Relaxed structures from a DFT study of the intrinsic stacking fault on (111) in a random zinc-blende Zn0.75Cd0.25Se alloy

They can include metastable forms and reference structures, such as a clean host or a free molecule. Learned potentials proposed many of the starting structures, and made any amorphous part.

The alloy (18 Cd, 72 Se and 54 Zn atoms), relaxed in r2SCAN:
144
Lattice="12.2645 -7.0809 0 0 14.1618 0 -2.0441 1.1802 20.0437" pbc="T T T"
Cd 12.2 -4.69 0.434
Zn 6.161 -1.177 0.408
Zn 10.14 -1.119 0.41
Cd 4.15 2.324 0.407
Zn 8.196 2.35 0.43
Zn 4.064 9.405 0.417
Zn 2.082 12.842 0.382
Zn 8.198 -4.717 0.494
Zn 10.193 5.804 0.464
Zn 6.185 5.907 0.46
Cd 2.03 5.958 0.459
Zn -0.034 9.431 0.45
Se 2.103 12.811 2.825
Se 6.264 -1.092 2.856
Se 10.205 -1.141 2.89
Se 8.131 2.361 2.915
Se 10.103 5.762 2.925
Se 6.116 5.895 2.928
Se 3.995 9.322 2.88
Se -0.036 9.414 2.941
Se 8.354 -4.808 2.953
Se 4.063 2.55 3.039
Se 0.021 2.541 3.057
Se 2.011 5.951 3.1
Zn 8.158 7.017 3.742
Zn 2.034 10.535 3.721
Cd 6.151 10.592 3.742
Cd -0.003 14.14 3.682
Zn 10.226 -3.443 3.803
Cd 4.102 0.041 3.831
Zn 8.225 0.046 3.758
Zn 10.174 3.454 3.75
Zn 6.156 3.584 3.81
Zn 4.105 7.045 3.779
Zn -0.065 7.087 3.779
Zn 2.034 3.637 3.894
Se 8.133 0.01 6.234
Se 10.119 3.442 6.215
Se -0.154 7.034 6.239
Se 4.234 7.03 6.229
Se 8.117 6.984 6.205
Se 2.219 10.678 6.168
Se 10.181 -3.376 6.261
Se 0.14 0.067 6.302
Se 6.122 3.541 6.29
Se 2.022 3.588 6.35
Se 6.159 -3.517 6.391
Se 4.115 0.061 6.458
Cd 10.208 -5.862 7.125
Zn 4.148 -2.303 7.149
Zn 8.159 -2.288 7.134
Zn 10.136 1.142 7.107
Zn 6.178 1.219 7.105
Zn -0.031 4.741 7.145
Zn 4.089 4.725 7.067
Zn 8.167 4.673 7.083
Cd 2.042 8.214 7.076
Zn 6.199 8.264 7.063
Cd 0.014 11.744 7.129
Zn 2.076 1.254 7.172
Se 3.942 4.823 9.512
Se 6.304 8.342 9.507
Se 8.193 -2.313 9.606
Se 4.105 -2.198 9.609
Se 10.212 1.147 9.584
Se 1.905 1.161 9.617
Se 6.282 1.199 9.562
Se 8.354 4.65 9.555
Se -0.069 4.689 9.63
Se 1.895 8.188 9.706
Se 10.249 8.226 9.761
Se 0.061 11.743 9.763
Zn 8.262 -4.65 10.402
Zn 6.181 -1.107 10.401
Cd 6.178 5.875 10.409
Cd 4.096 9.449 10.413
Zn 10.209 -1.166 10.451
Zn 2.051 -1.137 10.456
Zn -0.033 2.374 10.521
Cd 4.091 2.368 10.452
Zn 8.255 2.357 10.455
Zn 1.927 5.863 10.477
Zn 10.304 5.86 10.481
Zn -0.084 9.394 10.484
Se 8.32 -4.646 12.846
Se 10.182 -1.154 12.929
Se 2.112 -1.042 12.912
Se 6.133 -0.971 12.866
Se 8.156 2.408 12.939
Se 10.383 5.805 12.936
Se -0.165 9.33 12.931
Se 0.012 2.375 12.999
Se 1.948 5.846 12.956
Se 5.999 5.81 13.032
Se 4.092 9.276 13.03
Se 4.072 2.429 13.085
Cd 6.169 -3.449 13.743
Cd 8.207 7.048 13.746
Zn 10.266 -3.477 13.757
Zn 0.059 0.014 13.765
Zn 4.111 0.094 13.785
Zn 8.186 0.071 13.757
Zn 2.018 3.541 13.847
Zn 10.186 3.509 13.806
Zn -0.056 7.039 13.791
Zn 3.974 6.96 13.801
Cd 1.964 10.629 13.767
Zn 6.136 3.511 13.852
Se 10.215 -3.409 16.226
Se 4.13 0.123 16.244
Se 8.162 0.06 16.24
Se 0.145 14.05 16.231
Se 2.026 3.52 16.315
Se 6.137 3.539 16.316
Se 10.199 3.521 16.279
Se 3.916 6.97 16.254
Se -0.06 7.097 16.268
Se 6.259 -3.478 16.352
Se 8.198 6.913 16.361
Se 1.934 10.527 16.395
Zn 0.004 4.758 17.023
Zn 8.215 -2.247 17.115
Zn 2.073 1.164 17.087
Zn 6.153 1.218 17.117
Zn 10.182 1.194 17.097
Zn 4.079 4.672 17.114
Zn 1.973 8.192 17.134
Zn -0.049 11.744 17.142
Cd 10.3 -5.89 17.151
Cd 4.067 -2.326 17.221
Zn 8.18 4.621 17.177
Cd 6.063 8.192 17.171
Se 0.006 4.728 19.46
Se 8.03 -2.243 19.58
Se 2.048 1.008 19.561
Se 6.09 1.215 19.597
Se 10.075 1.246 19.574
Se 4.239 4.795 19.58
Se 2.185 8.289 19.591
Se -0.029 11.7 19.617
Se 8.176 4.676 19.652
Se 10.225 8.099 19.784
Se 6.175 8.275 19.801
Se 4.087 11.781 19.853

The alloy (18 Cd, 72 Se and 54 Zn atoms), relaxed in r2SCAN:
144
Lattice="12.2645 -7.0809 0 0 14.1618 0 0 -2.3603 20.0422" pbc="T T T"
Zn 8.234 -4.733 0.448
Cd 1.995 -1.2 0.428
Zn 10.249 -1.168 0.431
Zn 12.225 2.28 0.402
Cd 4.08 2.419 0.446
Zn 8.251 2.379 0.409
Zn 1.999 5.894 0.44
Zn 6.11 5.861 0.438
Zn 4.056 9.286 0.374
Zn 12.183 -4.636 0.458
Cd 6.191 -1.158 0.452
Zn 10.213 5.859 0.486
Se 4.09 9.267 2.823
Se 12.249 -4.676 2.926
Se 8.325 -4.649 2.893
Se 10.173 -1.173 2.915
Se 12.135 2.229 2.869
Se 8.163 2.36 2.889
Se 6.027 5.785 2.892
Se 10.383 5.786 2.946
Se 1.995 5.872 2.932
Se 2.07 -1.014 3.052
Se 6.108 -0.982 3.078
Se 4.054 2.409 3.091
Zn 12.215 -0.071 3.734
Zn 10.197 3.461 3.739
Zn 4.057 6.996 3.722
Cd 2.003 10.599 3.711
Cd 6.125 -3.519 3.792
Zn 10.271 -3.484 3.783
Zn 0 0.08 3.782
Zn 8.207 0.059 3.811
Zn 6.152 3.499 3.766
Zn 1.985 3.552 3.787
Cd 8.195 7.031 3.758
Zn 4.071 0.1 3.904
Se 12.223 -6.92 6.247
Se 12.166 -0.09 6.203
Se 10.163 3.436 6.201
Se 1.897 3.498 6.246
Se 6.283 3.483 6.219
Se 4.263 7.136 6.168
Se 10.179 -3.523 6.252
Se 8.171 0.004 6.291
Se 2.176 10.685 6.32
Se 6.156 -3.483 6.435
Se 4.062 0.047 6.356
Se 8.203 7.1 6.402
Zn 10.206 -5.83 7.131
Zn 12.186 -2.387 7.104
Zn 8.212 -2.321 7.104
Zn 10.214 1.13 7.088
Zn 2.007 1.2 7.142
Zn 6.133 1.182 7.064
Cd 4.098 4.673 7.077
Zn 8.244 4.717 7.062
Cd 12.243 4.764 7.132
Cd 2.06 8.197 7.138
Zn 6.192 8.324 7.148
Zn 4.126 -2.291 7.169
Se 5.986 1.283 9.508
Se 8.349 4.802 9.507
Se 10.239 -5.852 9.603
Se 3.952 -2.381 9.615
Se 12.258 -2.386 9.581
Se 8.32 -2.339 9.563
Se 10.398 1.109 9.559
Se 1.976 1.15 9.627
Se 6.15 8.427 9.61
Se 3.945 4.656 9.707
Se 2.107 8.203 9.77
Se 0.027 11.766 9.765
Zn 12.255 -4.702 10.438
Zn 8.227 -4.646 10.402
Cd 8.22 2.336 10.408
Cd 6.146 5.914 10.421
Zn 10.306 5.975 10.402
Zn 2.014 -1.167 10.516
Cd 6.131 -1.169 10.46
Zn 10.297 -1.185 10.456
Zn 3.974 2.328 10.468
Zn 1.962 5.854 10.489
Zn 0.084 9.398 10.486
Zn 4.098 9.485 10.463
Se 10.374 5.978 12.845
Se 12.231 -4.692 12.913
Se 8.186 -4.517 12.869
Se 10.2 -1.138 12.942
Se 4.002 2.318 12.946
Se 1.88 5.784 12.936
Se 0.162 9.336 12.94
Se 4.161 9.574 12.921
Se 2.064 -1.171 12.994
Se 8.04 2.27 13.031
Se 6.15 5.742 13.04
Se 6.109 -1.106 13.093
Zn 0.061 0.071 13.739
Cd 10.249 3.508 13.735
Zn 10.241 -3.476 13.759
Zn 6.165 -3.445 13.781
Zn 4.052 0.023 13.843
Zn 8.18 -0.028 13.847
Zn 12.23 -0.042 13.816
Zn 6.024 3.429 13.816
Zn 1.992 3.488 13.784
Cd 4.01 7.079 13.772
Cd 8.232 7.172 13.765
Zn 2.101 10.627 13.766
Se 10.231 -3.496 16.244
Se 6.191 -3.405 16.24
Se 0.014 0.15 16.205
Se 2.184 10.502 16.232
Se 4.045 0.027 16.31
Se 8.184 0.008 16.309
Se 12.242 -0.039 16.292
Se 5.969 3.441 16.272
Se 10.24 3.377 16.348
Se 1.986 3.532 16.259
Se 3.975 6.96 16.401
Se 8.333 7.141 16.375
Zn 4.117 -2.337 17.006
Zn 10.297 -5.798 17.144
Zn 12.253 -2.372 17.115
Zn 8.236 -2.315 17.097
Zn 6.12 1.132 17.11
Zn 2.022 1.226 17.112
Zn 3.997 4.622 17.148
Zn 1.997 8.187 17.146
Cd 0.073 11.836 17.107
Zn 10.228 1.089 17.168
Cd 8.121 4.651 17.211
Cd 6.113 8.295 17.169
Se 4.087 -2.357 19.448
Se 10.19 -5.845 19.62
Se 12.263 -2.393 19.604
Se 8.33 -2.282 19.567
Se 1.894 1.245 19.585
Se 6.277 1.219 19.574
Se 10.267 1.185 19.64
Se 4.062 4.597 19.62
Se 2.017 8.092 19.619
Se 12.107 4.835 19.729
Se 8.166 4.692 19.848
Se 6.123 8.101 19.789

The alloy (18 Cd, 72 Se and 54 Zn atoms), relaxed in r2SCAN:
144
Lattice="12.2645 -7.0809 0 0 14.1618 0 2.0441 1.1802 20.0459" pbc="T T T"
Zn 6.141 -1.291 0.373
Zn 10.258 -1.205 0.363
Cd 4.016 2.332 0.377
Cd 8.239 2.31 0.421
Zn 12.287 2.35 0.437
Zn 1.946 5.941 0.408
Zn 2.041 12.906 0.437
Zn 12.268 -4.705 0.461
Cd 6.097 5.937 0.507
Zn 10.313 5.9 0.473
Zn 4.024 9.422 0.473
Zn 8.227 9.442 0.458
Se 6.165 -1.312 2.819
Se 10.352 -1.104 2.818
Se 12.429 -4.802 2.923
Se 12.225 2.36 2.92
Se 2.024 5.935 2.888
Se 10.226 5.892 2.942
Se 8.117 9.355 2.915
Se 1.943 12.856 2.9
Se 4.107 2.542 3.009
Se 4.045 9.414 2.962
Se 8.156 2.553 3.05
Se 6.101 5.957 3.14
Cd 4.073 0.006 3.711
Zn 12.305 0.039 3.747
Zn 12.261 7.026 3.734
Zn 6.124 10.56 3.7
Cd 10.266 -3.55 3.783
Cd 8.196 0.036 3.817
Zn 2.048 3.629 3.779
Zn 10.253 3.583 3.82
Zn 4.013 7.087 3.792
Zn 8.212 7.057 3.776
Zn 1.997 10.549 3.752
Zn 6.116 3.63 3.891
Se 12.216 0.01 6.226
Se 2.007 3.704 6.243
Se 8.327 7.031 6.232
Se 12.213 6.989 6.2
Se 1.938 10.533 6.216
Se 6.309 10.685 6.156
Se 4.227 0.072 6.32
Se 10.212 3.541 6.298
Se 6.107 3.583 6.347
Se 3.93 7.038 6.25
Se 10.254 -3.515 6.418
Se 8.208 0.059 6.448
Zn 12.258 -2.283 7.135
Cd 2.028 1.228 7.133
Zn 10.265 1.219 7.11
Zn 4.055 4.739 7.141
Zn 8.174 4.725 7.065
Zn 12.252 4.681 7.089
Zn 1.952 8.23 7.102
Cd 6.133 8.221 7.068
Zn 10.291 8.258 7.069
Cd 4.104 11.741 7.126
Zn 8.234 -2.3 7.152
Zn 6.174 1.254 7.174
Se 8.026 4.821 9.51
Se 10.392 8.337 9.513
Se 12.281 -2.31 9.605
Se 8.193 -2.197 9.612
Se 5.997 1.161 9.618
Se 10.365 1.201 9.568
Se 4.017 4.689 9.627
Se 12.434 4.651 9.563
Se 2.029 8.231 9.579
Se 5.985 8.189 9.702
Se 2.068 1.145 9.764
Se 4.149 11.741 9.759
Zn 12.347 -4.646 10.399
Zn 10.268 -1.105 10.406
Zn 2.032 5.918 10.445
Cd 10.256 5.872 10.425
Cd 8.185 9.449 10.417
Zn 6.137 -1.138 10.453
Zn 4.055 2.373 10.513
Cd 8.176 2.371 10.467
Zn 12.34 2.356 10.463
Zn 6.015 5.863 10.474
Zn 4.003 9.391 10.476
Zn 2.127 12.937 10.477
Se 12.409 -4.638 12.841
Se 6.199 -1.043 12.908
Se 10.222 -0.964 12.872
Se 2.005 5.925 12.92
Se 3.924 9.32 12.923
Se 2.211 12.877 12.931
Se 4.097 2.368 12.99
Se 12.248 2.401 12.951
Se 6.042 5.845 12.955
Se 10.079 5.808 13.05
Se 8.192 9.285 13.036
Se 8.154 2.44 13.101
Zn 2.095 3.606 13.747
Cd 12.3 7.05 13.716
Cd 10.269 -3.437 13.758
Zn 4.146 0.01 13.764
Zn 8.192 0.1 13.781
Zn 12.281 0.062 13.773
Zn 4.033 7.027 13.78
Zn 8.056 6.975 13.816
Zn 2.018 10.582 13.806
Cd 6.048 10.624 13.755
Zn 6.084 3.541 13.855
Zn 10.23 3.505 13.87
Se 4.228 -0.115 16.229
Se 8.199 0.129 16.238
Se 2.048 3.67 16.215
Se 12.271 0.032 16.261
Se 6.062 3.517 16.325
Se 10.235 3.526 16.335
Se 12.296 6.925 16.328
Se 7.981 6.991 16.272
Se 4.02 7.073 16.254
Se 2.039 10.592 16.279
Se 10.367 -3.461 16.368
Se 6.002 10.521 16.382
Zn 8.136 4.659 17.045
Cd 2.124 1.198 17.142
Zn 6.142 1.16 17.107
Zn 10.248 1.18 17.103
Zn 12.294 4.64 17.146
Zn 4.056 4.764 17.096
Zn 6.009 8.199 17.148
Cd 10.16 8.195 17.144
Zn 2.027 8.266 17.102
Cd 8.14 -2.332 17.17
Zn 12.342 -2.276 17.171
Zn 4.043 11.753 17.161
Se 8.185 4.716 19.48
Se 6.13 0.995 19.586
Se 10.222 1 19.568
Se 3.934 4.818 19.563
Se 12.416 4.785 19.607
Se 2.001 8.3 19.585
Se 5.975 8.307 19.615
Se 4.075 11.774 19.642
Se 12.291 -2.373 19.658
Se 2.108 1.205 19.776
Se 10.364 8.296 19.764
Se 8.163 11.685 19.792

The alloy (18 Cd, 72 Se and 54 Zn atoms), relaxed in r2SCAN:
144
Lattice="12.2645 -7.0809 0 0 14.1618 0 0 -2.3603 20.0462" pbc="T T T"
Zn 4.059 -2.369 0.379
Zn 8.269 -2.369 0.436
Zn 12.233 -2.333 0.401
Cd 6.198 1.118 0.421
Zn 10.267 1.142 0.41
Cd 2.022 1.157 0.435
Zn 8.222 4.682 0.419
Zn 12.186 4.683 0.449
Zn 2.014 8.268 0.383
Zn 6.098 8.281 0.441
Zn 10.194 -5.862 0.451
Cd 4.09 4.77 0.459
Se 4.059 -2.17 2.824
Se 10.31 -5.782 2.909
Se 8.341 -2.27 2.903
Se 10.242 1.151 2.894
Se 8.148 4.549 2.879
Se 0.037 4.706 2.884
Se 12.078 4.81 2.914
Se 2.013 8.094 2.86
Se 5.988 8.205 2.878
Se 6.147 1.138 3.065
Se 2.052 1.195 3.067
Se 4.083 4.645 3.1
Zn 12.231 -0.063 3.718
Zn 10.178 3.47 3.736
Cd 1.993 10.607 3.671
Zn 12.247 -7.025 3.776
Cd 6.146 -3.474 3.762
Zn 10.292 -3.485 3.775
Zn 8.23 0.021 3.806
Zn 4.077 0.05 3.849
Zn 1.997 3.529 3.816
Zn 6.147 3.478 3.808
Zn 4.051 7.02 3.764
Cd 8.189 7.046 3.755
Se 12.224 -6.949 6.246
Se 10.185 -3.536 6.249
Se 12.158 -0.095 6.193
Se 10.147 3.429 6.203
Se 4.253 7.155 6.208
Se 4.063 0.03 6.312
Se 8.163 -0.014 6.29
Se 1.892 3.49 6.272
Se 6.269 3.484 6.259
Se 2.174 10.693 6.287
Se 6.167 -3.472 6.409
Se 8.205 7.098 6.401
Zn 10.215 -5.843 7.13
Zn 12.181 -2.388 7.113
Zn 4.127 -2.298 7.148
Zn 8.223 -2.331 7.111
Zn 10.204 1.121 7.084
Zn 2.01 1.178 7.128
Zn 6.125 1.169 7.058
Cd 4.084 4.686 7.1
Zn 8.238 4.717 7.077
Cd 12.237 4.738 7.137
Cd 2.035 8.216 7.138
Zn 6.198 8.337 7.142
Se 5.977 1.269 9.502
Se 8.345 4.799 9.52
Se 10.244 -5.86 9.602
Se 3.95 -2.385 9.593
Se 12.257 -2.386 9.588
Se 8.325 -2.346 9.568
Se 1.98 1.141 9.615
Se 10.39 1.104 9.557
Se 6.156 8.432 9.603
Se 3.944 4.654 9.728
Se 2.099 8.205 9.769
Se 0.023 11.759 9.769
Zn 8.234 -4.653 10.405
Zn 12.261 -4.708 10.433
Cd 8.208 2.327 10.407
Cd 6.144 5.922 10.429
Zn 10.304 5.97 10.409
Zn 4.096 9.484 10.445
Zn 2.015 -1.172 10.505
Cd 6.128 -1.181 10.451
Zn 10.297 -1.186 10.465
Zn 3.972 2.321 10.47
Zn 1.959 5.858 10.495
Zn 0.074 9.393 10.491
Se 12.24 -4.694 12.909
Se 8.192 -4.517 12.87
Se 4.001 2.313 12.948
Se 1.883 5.795 12.943
Se 10.366 5.977 12.853
Se 0.155 9.339 12.944
Se 4.161 9.587 12.9
Se 2.064 -1.169 12.981
Se 10.206 -1.135 12.951
Se 8.031 2.266 13.032
Se 6.142 5.754 13.049
Se 6.113 -1.106 13.083
Zn 0.06 0.067 13.735
Cd 10.238 3.505 13.739
Zn 2.101 10.631 13.749
Zn 10.251 -3.478 13.756
Zn 6.166 -3.444 13.769
Zn 4.054 0.013 13.839
Zn 12.234 -0.035 13.831
Zn 6.019 3.436 13.813
Zn 1.996 3.495 13.782
Cd 4.006 7.105 13.777
Cd 8.227 7.176 13.779
Zn 8.18 -0.033 13.855
Se 10.25 -3.507 16.24
Se 6.187 -3.408 16.225
Se 0.019 0.136 16.2
Se 2.183 10.515 16.212
Se 4.05 0.003 16.308
Se 8.181 -0.017 16.318
Se 12.254 -0.027 16.31
Se 1.998 3.547 16.256
Se 5.956 3.452 16.268
Se 10.219 3.361 16.353
Se 3.965 7.024 16.407
Se 8.323 7.148 16.391
Zn 4.117 -2.358 17.021
Zn 10.305 -5.81 17.14
Zn 8.237 -2.352 17.084
Zn 12.259 -2.363 17.112
Zn 6.114 1.132 17.081
Zn 2.038 1.228 17.068
Zn 3.999 4.682 17.116
Cd 0.064 11.817 17.089
Zn 10.222 1.071 17.171
Cd 8.11 4.654 17.206
Zn 1.986 8.235 17.187
Cd 6.116 8.313 17.208
Se 4.092 -2.48 19.469
Se 8.346 -2.46 19.548
Se 1.935 1.249 19.521
Se 6.238 1.225 19.53
Se 10.252 -5.91 19.614
Se 10.217 1.113 19.64
Se 0.015 4.717 19.595
Se 4.072 4.872 19.569
Se 12.108 4.638 19.707
Se 1.984 8.277 19.672
Se 6.169 -5.872 19.835
Se 8.15 4.718 19.84

The alloy (18 Cd, 72 Se and 54 Zn atoms), relaxed in r2SCAN:
144
Lattice="12.2645 -7.0809 0 0 14.1618 0 2.0441 1.1802 20.0445" pbc="T T T"
Cd 6.214 1.139 0.31
Zn 8.227 -2.41 0.387
Zn 12.252 -2.31 0.381
Cd 1.992 1.165 0.441
Zn 10.302 1.164 0.396
Cd 4.094 4.768 0.42
Zn 2.023 8.293 0.393
Zn 4.048 11.706 0.43
Zn 8.228 4.707 0.472
Zn 12.213 4.652 0.459
Zn 6.107 8.267 0.528
Zn 10.172 8.25 0.452
Se 8.074 -2.4 2.833
Se 12.37 -2.249 2.852
Se 10.374 1.257 2.868
Se 6.127 1.354 2.928
Se 12.273 4.697 2.933
Se 10.19 8.137 2.909
Se 2.068 8.249 2.879
Se 4.042 11.642 2.9
Se 8.19 4.68 2.952
Se 6.108 8.192 3
Se 1.869 1.291 3.067
Se 4.093 4.732 3.056
Cd 4.051 -0.021 3.74
Zn 12.324 0.043 3.743
Zn 8.171 7.021 3.741
Zn 1.997 10.551 3.741
Zn 6.121 10.562 3.707
Cd 10.254 -3.535 3.782
Cd 8.223 0.046 3.806
Zn 2.027 3.635 3.819
Zn 6.138 3.613 3.836
Zn 10.246 3.555 3.778
Zn 12.199 7.02 3.767
Zn 4.041 7.076 3.786
Se 12.221 0.004 6.228
Se 3.94 7.041 6.248
Se 8.299 7.019 6.207
Se 12.177 6.966 6.23
Se 1.933 10.525 6.21
Se 6.313 10.694 6.165
Se 4.217 0.066 6.348
Se 10.192 3.524 6.268
Se 6.108 3.585 6.304
Se 2.001 3.697 6.279
Se 10.253 -3.517 6.417
Se 8.213 0.066 6.44
Zn 8.238 -2.29 7.15
Cd 2.003 1.209 7.14
Zn 10.271 1.214 7.111
Zn 4.063 4.739 7.131
Zn 8.166 4.719 7.051
Zn 12.232 4.652 7.087
Zn 1.957 8.225 7.101
Cd 6.134 8.232 7.081
Zn 10.257 8.252 7.066
Cd 4.097 11.731 7.137
Zn 12.253 -2.284 7.152
Zn 6.174 1.26 7.156
Se 8.026 4.818 9.495
Se 10.38 8.341 9.511
Se 12.281 -2.312 9.618
Se 8.195 -2.189 9.609
Se 6 1.168 9.604
Se 10.371 1.198 9.568
Se 12.433 4.641 9.559
Se 4.026 4.688 9.617
Se 2.036 8.23 9.578
Se 5.988 8.195 9.712
Se 2.065 1.143 9.774
Se 4.148 11.743 9.769
Zn 12.341 -4.651 10.407
Zn 6.139 -1.128 10.448
Zn 10.269 -1.105 10.414
Zn 2.042 5.915 10.439
Cd 10.256 5.872 10.408
Cd 8.184 9.463 10.427
Zn 4.058 2.374 10.508
Cd 8.179 2.371 10.457
Zn 12.345 2.351 10.466
Zn 6.02 5.863 10.468
Zn 4.003 9.393 10.485
Zn 2.121 12.935 10.483
Se 12.406 -4.647 12.851
Se 6.205 -1.032 12.904
Se 10.229 -0.973 12.88
Se 6.045 5.845 12.947
Se 2.02 5.923 12.914
Se 3.92 9.327 12.932
Se 2.201 12.879 12.939
Se 4.107 2.374 12.986
Se 12.25 2.397 12.951
Se 10.074 5.803 13.031
Se 8.189 9.295 13.044
Se 8.158 2.433 13.09
Zn 4.145 0.014 13.749
Zn 2.098 3.603 13.738
Cd 12.284 7.041 13.734
Cd 10.273 -3.444 13.782
Zn 8.205 0.099 13.789
Zn 12.295 0.055 13.762
Zn 4.045 7.033 13.782
Zn 8.059 6.977 13.801
Zn 2.011 10.587 13.823
Cd 6.044 10.639 13.753
Zn 6.1 3.545 13.854
Zn 10.229 3.504 13.856
Se 4.228 -0.1 16.212
Se 12.304 0.023 16.246
Se 8.23 0.135 16.248
Se 2.065 3.67 16.205
Se 6.105 3.528 16.327
Se 10.232 3.519 16.319
Se 12.257 6.909 16.348
Se 7.991 6.998 16.254
Se 4.053 7.089 16.256
Se 2.024 10.6 16.3
Se 10.374 -3.469 16.393
Se 5.998 10.556 16.38
Cd 2.105 1.189 17.096
Zn 6.155 1.164 17.074
Zn 10.297 1.182 17.09
Zn 8.171 4.685 17.063
Zn 4.089 4.764 17.054
Zn 6.048 8.231 17.134
Zn 2.049 8.264 17.098
Cd 8.146 -2.326 17.177
Zn 12.358 -2.278 17.166
Zn 12.262 4.625 17.177
Cd 10.141 8.197 17.192
Zn 4.026 11.776 17.156
Se 6.117 1.01 19.538
Se 3.981 4.785 19.502
Se 8.307 4.803 19.506
Se 12.306 -2.391 19.647
Se 10.423 1.065 19.552
Se 12.256 4.675 19.649
Se 2.082 8.273 19.577
Se 6.126 8.43 19.594
Se 4.026 11.809 19.63
Se 14.144 8.149 19.713
Se 8.187 -2.379 19.8
Se 10.168 8.254 19.822

The alloy (18 Cd, 72 Se and 54 Zn atoms), relaxed in r2SCAN:
144
Lattice="12.2645 -7.0809 0 0 14.1618 0 -2.0441 1.1802 20.043" pbc="T T T"
Cd 2.029 1.178 0.35
Zn 8.261 -2.373 0.424
Cd 6.22 1.131 0.388
Zn 10.267 1.14 0.404
Zn 12.206 4.615 0.447
Zn -0.034 4.755 0.413
Cd 4.09 4.769 0.446
Zn 2.017 8.285 0.426
Zn 4.036 11.735 0.38
Zn 8.219 4.701 0.455
Zn 6.109 8.254 0.472
Zn 10.131 8.296 0.478
Se 3.944 11.766 2.827
Se 10.035 -5.777 2.939
Se 8.285 -2.244 2.887
Se 10.252 1.157 2.884
Se 0.013 4.737 2.898
Se 8.194 4.692 2.934
Se 6.087 8.112 2.921
Se 2.038 8.197 2.923
Se -0.037 11.623 2.912
Se 6.29 1.265 3.02
Se 2.058 1.368 2.962
Se 4.105 4.694 3.081
Cd 6.143 -3.541 3.743
Zn 10.179 3.461 3.744
Zn 8.131 7.026 3.744
Zn -0.02 7.06 3.728
Zn 2.028 10.539 3.722
Cd -0.06 14.153 3.67
Zn 10.235 -3.449 3.764
Zn 8.262 0.038 3.793
Zn 2.015 3.633 3.838
Zn 4.063 7.045 3.782
Cd 4.12 0.027 3.855
Zn 6.179 3.579 3.851
Se 10.196 -3.392 6.233
Se 10.112 3.441 6.213
Se -0.137 7.028 6.202
Se 4.206 7.038 6.237
Se 8.103 6.976 6.211
Se 2.225 10.684 6.173
Se 8.149 0 6.265
Se 0.123 0.069 6.294
Se 6.113 3.538 6.326
Se 2.007 3.591 6.305
Se 6.167 -3.514 6.392
Se 4.122 0.062 6.479
Cd 10.194 -5.868 7.133
Zn 8.18 -2.305 7.133
Zn 10.16 1.138 7.099
Zn 6.19 1.212 7.128
Zn 2.066 1.258 7.146
Zn -0.031 4.741 7.128
Zn 4.066 4.729 7.059
Zn 8.163 4.669 7.099
Cd 2.026 8.228 7.097
Zn 6.183 8.263 7.058
Cd 0.01 11.747 7.121
Zn 4.155 -2.303 7.16
Se 3.931 4.817 9.504
Se 6.298 8.339 9.506
Se 8.2 -2.323 9.604
Se 4.109 -2.199 9.618
Se 10.222 1.147 9.578
Se 1.903 1.164 9.596
Se 6.286 1.194 9.582
Se 8.351 4.647 9.569
Se -0.067 4.689 9.613
Se 1.895 8.194 9.722
Se 10.244 8.224 9.767
Se 0.06 11.746 9.757
Zn 8.256 -4.655 10.408
Zn 10.215 -1.168 10.439
Zn 2.049 -1.131 10.446
Zn 6.19 -1.116 10.408
Cd 4.085 2.364 10.449
Cd 6.165 5.871 10.408
Cd 4.101 9.451 10.428
Zn -0.032 2.375 10.506
Zn 8.264 2.351 10.462
Zn 1.925 5.862 10.472
Zn 10.304 5.857 10.486
Zn -0.085 9.402 10.49
Se 8.32 -4.65 12.852
Se 10.197 -1.162 12.914
Se 2.112 -1.032 12.903
Se 6.149 -0.978 12.873
Se 8.165 2.399 12.948
Se 1.955 5.848 12.949
Se 10.384 5.796 12.941
Se -0.162 9.336 12.936
Se 0.019 2.374 12.984
Se 5.99 5.807 13.033
Se 4.103 9.288 13.046
Se 4.069 2.431 13.083
Zn 10.276 -3.483 13.743
Cd 8.204 7.039 13.738
Cd 6.184 -3.446 13.779
Zn 0.054 0.017 13.76
Zn 4.121 0.092 13.769
Zn 8.21 0.058 13.759
Zn 2.012 3.548 13.847
Zn 6.138 3.505 13.847
Zn 10.188 3.503 13.826
Zn -0.048 7.038 13.776
Zn 3.971 6.971 13.809
Cd 1.967 10.641 13.762
Se 10.237 -3.421 16.212
Se 8.214 0.029 16.243
Se 4.141 0.124 16.226
Se -0.046 7.099 16.249
Se 0.125 14.069 16.225
Se 2.007 3.537 16.318
Se 6.134 3.522 16.311
Se 10.197 3.512 16.303
Se 3.896 6.992 16.262
Se 6.28 -3.468 16.39
Se 8.181 6.901 16.353
Se 1.926 10.563 16.391
Zn 2.076 1.17 17.037
Zn -0.009 4.779 17.045
Zn 8.266 -2.274 17.148
Zn 6.196 1.183 17.07
Zn 10.219 1.181 17.121
Zn 4.073 4.676 17.077
Zn 1.95 8.232 17.13
Zn -0.061 11.77 17.146
Cd 10.27 -5.891 17.157
Cd 4.07 -2.315 17.217
Zn 8.167 4.613 17.174
Cd 6.059 8.191 17.167
Se 2.065 1.026 19.492
Se 6.312 1.07 19.527
Se -0.116 4.819 19.49
Se 4.204 4.782 19.526
Se 8.21 -2.378 19.625
Se 10.247 1.184 19.608
Se 8.154 4.652 19.644
Se 2.022 8.424 19.588
Se -0.062 11.794 19.618
Se 4.122 -2.357 19.845
Se 6.089 8.246 19.796
Se 10.035 8.155 19.785
